Relaxed structures: P4/nmm TmOI(001) on Pnma SrTa2O6(100)

6 cells of TmOI(001) on 2 of SrTa2O6(100), with [100] along [010]; the film is strained by −1.1% and −3.0% in the plane and +2.2% along its normal. The learned potential PET-MAD placed the film on the substrate, for up to three pairs of terminations. DFT then relaxed up to 6 Å on each side of the interface, with the rest of the substrate held and the rest of the film rigid, and the same atoms of each slab alone.

The interface (24 I, 120 O, 16 Sr, 32 Ta and 24 Tm atoms), relaxed in r2SCAN+rVV10:
216
Lattice="0 7.6219 0 -11.2166 0 0 0 0 53.76" pbc="T T F"
O -7.97 0.171 6.911
O -2.362 0.171 6.911
O -7.961 3.652 6.915
O -2.353 3.652 6.915
Sr -6.374 1.908 7.304
Sr -0.765 1.908 7.304
O -9.229 5.719 8.358
O -3.621 5.719 8.358
Ta -8.779 3.85 8.504
Ta -3.171 3.85 8.504
Ta -8.782 7.589 8.503
Ta -3.174 7.589 8.503
O -10.693 0.361 8.884
O -5.084 0.361 8.884
O -8.466 1.909 8.868
O -2.858 1.909 8.868
O -10.691 3.454 8.883
O -5.082 3.454 8.883
O -7.622 4.256 9.977
O -2.014 4.256 9.977
O -7.624 7.184 9.976
O -2.016 7.184 9.976
Ta -5.842 0.009 10.641
Ta -0.234 0.009 10.641
Ta -5.842 3.795 10.641
Ta -0.234 3.795 10.641
O -10.964 5.718 10.634
O -5.356 5.718 10.634
O -6.35 1.907 10.812
O -0.742 1.907 10.812
Sr -8.632 5.718 11.841
Sr -3.023 5.718 11.841
O -9.995 0.266 11.94
O -4.387 0.266 11.94
O -9.994 3.549 11.939
O -4.385 3.549 11.939
O -6.832 4.075 12.477
O -1.224 4.075 12.477
O -6.832 7.357 12.477
O -1.224 7.357 12.477
Sr -8.198 1.905 12.646
Sr -2.59 1.905 12.646
O -10.427 5.716 13.64
O -4.819 5.716 13.64
O -5.791 1.905 13.828
O -0.183 1.905 13.828
Ta -11.004 3.841 13.779
Ta -5.396 3.841 13.779
Ta -11.004 7.592 13.779
Ta -5.396 7.592 13.779
O -9.194 0.383 14.552
O -3.586 0.383 14.552
O -9.194 3.428 14.552
O -3.586 3.428 14.552
O -6.39 4.194 15.372
O -0.781 4.194 15.372
O -6.39 7.239 15.372
O -0.781 7.239 15.372
Ta -8.2 0.03 16.145
Ta -2.592 0.03 16.145
Ta -8.2 3.781 16.145
Ta -2.592 3.781 16.145
O -8.595 5.716 16.097
O -2.987 5.716 16.097
O -7.623 1.905 16.284
O -2.015 1.905 16.284
Sr -11.002 5.716 17.278
Sr -5.394 5.716 17.278
O -9.637 0.264 17.448
O -4.028 0.264 17.448
O -9.637 3.547 17.448
O -4.028 3.547 17.448
O -7.188 4.075 17.979
O -1.58 4.075 17.979
O -7.188 7.357 17.979
O -1.58 7.357 17.979
Sr -5.823 1.905 18.148
Sr -0.214 1.905 18.148
O -9.202 5.716 19.142
O -3.594 5.716 19.142
O -8.23 1.905 19.33
O -2.621 1.905 19.33
Ta -8.625 3.841 19.281
Ta -3.016 3.841 19.281
Ta -8.625 7.592 19.281
Ta -3.016 7.592 19.281
O -10.435 0.383 20.054
O -4.827 0.383 20.054
O -10.435 3.428 20.054
O -4.827 3.428 20.054
O -7.631 4.194 20.875
O -2.023 4.194 20.875
O -7.631 7.239 20.875
O -2.023 7.239 20.875
Ta -5.821 0.03 21.648
Ta -0.212 0.03 21.648
Ta -5.821 3.781 21.648
Ta -0.212 3.781 21.648
O -11.034 5.716 21.599
O -5.426 5.716 21.599
O -6.398 1.905 21.786
O -0.789 1.905 21.786
Sr -8.627 5.716 22.78
Sr -3.018 5.716 22.78
O -9.992 0.264 22.95
O -4.384 0.264 22.95
O -9.992 3.547 22.95
O -4.384 3.547 22.95
O -6.827 4.08 23.495
O -1.219 4.082 23.489
O -6.827 7.353 23.495
O -1.219 7.351 23.489
Sr -8.194 1.905 23.576
Sr -2.584 1.906 23.561
O -10.464 5.717 24.645
O -4.849 5.716 24.631
O -5.858 1.905 24.806
O -0.254 1.906 24.799
Ta -10.988 3.824 24.788
Ta -5.377 3.821 24.788
Ta -10.988 7.611 24.788
Ta -5.375 7.6 24.788
O -3.578 0.458 25.447
O -3.577 3.355 25.447
O -9.197 0.453 25.469
O -9.197 3.359 25.469
O -6.138 4.173 26.533
O -0.559 4.164 26.52
O -6.138 7.261 26.534
O -0.56 7.271 26.52
O -8.351 5.717 26.597
O -2.765 5.718 26.648
Ta -8.052 0.052 26.94
Ta -2.477 0.06 26.941
Ta -8.052 3.76 26.94
Ta -2.476 3.753 26.942
O -7.556 1.906 27.121
O -1.954 1.907 27.137
Sr -10.472 5.717 28.056
Sr -4.895 5.717 28.196
O -8.903 3.939 28.514
O -3.37 3.895 28.496
O -8.906 7.497 28.512
O -3.373 7.542 28.495
I -6.996 5.737 31.23
I -10.754 1.928 31.27
I -7.009 1.926 31.267
I -3.268 1.923 31.311
I -10.768 5.74 31.348
I -3.257 5.734 31.357
Tm -8.875 0.048 33.182
Tm -5.131 0.038 33.197
Tm -1.418 0.047 33.213
Tm -8.875 3.807 33.182
Tm -5.131 3.816 33.197
Tm -1.418 3.807 33.213
O -8.877 5.738 34.228
O -10.744 0.027 34.292
O -7.013 0.025 34.288
O -3.276 0.026 34.324
O -8.877 1.927 34.277
O -5.143 1.927 34.293
O -1.404 1.927 34.308
O -10.744 3.827 34.292
O -7.013 3.829 34.288
O -3.276 3.827 34.324
O -5.145 5.738 34.264
O -1.402 5.738 34.27
Tm -10.745 1.927 35.386
Tm -7.009 1.927 35.38
Tm -3.279 1.927 35.404
Tm -10.743 5.738 35.356
Tm -7.014 5.738 35.355
Tm -3.275 5.738 35.378
I -8.88 0.021 37.278
I -5.141 0.021 37.278
I -1.402 0.021 37.278
I -8.88 3.833 37.278
I -5.141 3.833 37.278
I -1.402 3.833 37.278
I -10.75 1.927 40.6
I -7.011 1.927 40.6
I -3.272 1.927 40.6
I -10.75 5.738 40.6
I -7.011 5.738 40.6
I -3.272 5.738 40.6
Tm -8.881 0.022 42.516
Tm -5.142 0.022 42.516
Tm -1.404 0.022 42.516
Tm -8.881 3.833 42.516
Tm -5.142 3.833 42.516
Tm -1.404 3.833 42.516
O -8.883 1.927 43.643
O -5.144 1.927 43.643
O -1.406 1.927 43.643
O -8.883 5.738 43.643
O -5.144 5.738 43.643
O -1.406 5.738 43.643
O -10.752 0.022 43.67
O -7.013 0.022 43.67
O -3.274 0.022 43.67
O -10.752 3.833 43.67
O -7.013 3.833 43.67
O -3.274 3.833 43.67
Tm -10.755 1.928 44.802
Tm -7.016 1.928 44.802
Tm -3.277 1.928 44.802
Tm -10.755 5.738 44.802
Tm -7.016 5.738 44.802
Tm -3.277 5.738 44.802
I -8.884 0.023 46.739
I -5.145 0.023 46.739
I -1.406 0.023 46.739
I -8.884 3.834 46.739
I -5.145 3.834 46.739
I -1.406 3.834 46.739

The strained slab of P4/nmm TmOI(001) alone (24 I, 24 O and 24 Tm atoms), relaxed in r2SCAN+rVV10:
72
Lattice="0 7.6219 0 -11.2166 0 0 0 0 28.8" pbc="T T F"
I -10.753 1.929 6.752
I -7.014 1.929 6.752
I -3.275 1.929 6.752
I -10.753 5.74 6.752
I -7.014 5.74 6.752
I -3.275 5.74 6.752
Tm -8.884 0.024 8.659
Tm -5.145 0.024 8.659
Tm -1.406 0.024 8.659
Tm -8.884 3.835 8.659
Tm -5.145 3.835 8.659
Tm -1.406 3.835 8.659
O -8.884 1.929 9.735
O -5.145 1.929 9.735
O -1.406 1.929 9.735
O -8.884 5.74 9.735
O -5.145 5.74 9.735
O -1.406 5.74 9.735
O -10.753 0.024 9.763
O -7.014 0.024 9.763
O -3.275 0.024 9.763
O -10.753 3.835 9.763
O -7.014 3.835 9.763
O -3.275 3.835 9.763
Tm -10.753 1.929 10.84
Tm -7.014 1.929 10.84
Tm -3.275 1.929 10.84
Tm -10.753 5.74 10.84
Tm -7.014 5.74 10.84
Tm -3.275 5.74 10.84
I -8.883 0.024 12.75
I -5.144 0.024 12.75
I -1.405 0.024 12.75
I -8.883 3.835 12.75
I -5.144 3.835 12.75
I -1.405 3.835 12.75
I -10.753 1.929 16.071
I -7.014 1.929 16.071
I -3.275 1.929 16.071
I -10.753 5.74 16.071
I -7.014 5.74 16.071
I -3.275 5.74 16.071
Tm -8.884 0.024 17.987
Tm -5.145 0.024 17.987
Tm -1.407 0.024 17.987
Tm -8.884 3.835 17.987
Tm -5.145 3.835 17.987
Tm -1.407 3.835 17.987
O -10.755 0.024 19.142
O -7.016 0.024 19.142
O -3.277 0.024 19.142
O -8.886 1.929 19.114
O -5.147 1.929 19.114
O -1.408 1.929 19.114
O -10.755 3.835 19.142
O -7.016 3.835 19.142
O -3.277 3.835 19.142
O -8.886 5.74 19.114
O -5.147 5.74 19.114
O -1.408 5.74 19.114
Tm -10.758 1.93 20.273
Tm -7.019 1.93 20.273
Tm -3.28 1.93 20.273
Tm -10.758 5.741 20.273
Tm -7.019 5.741 20.273
Tm -3.28 5.741 20.273
I -8.886 0.025 22.21
I -5.148 0.025 22.21
I -1.409 0.025 22.21
I -8.886 3.836 22.21
I -5.148 3.836 22.21
I -1.409 3.836 22.21
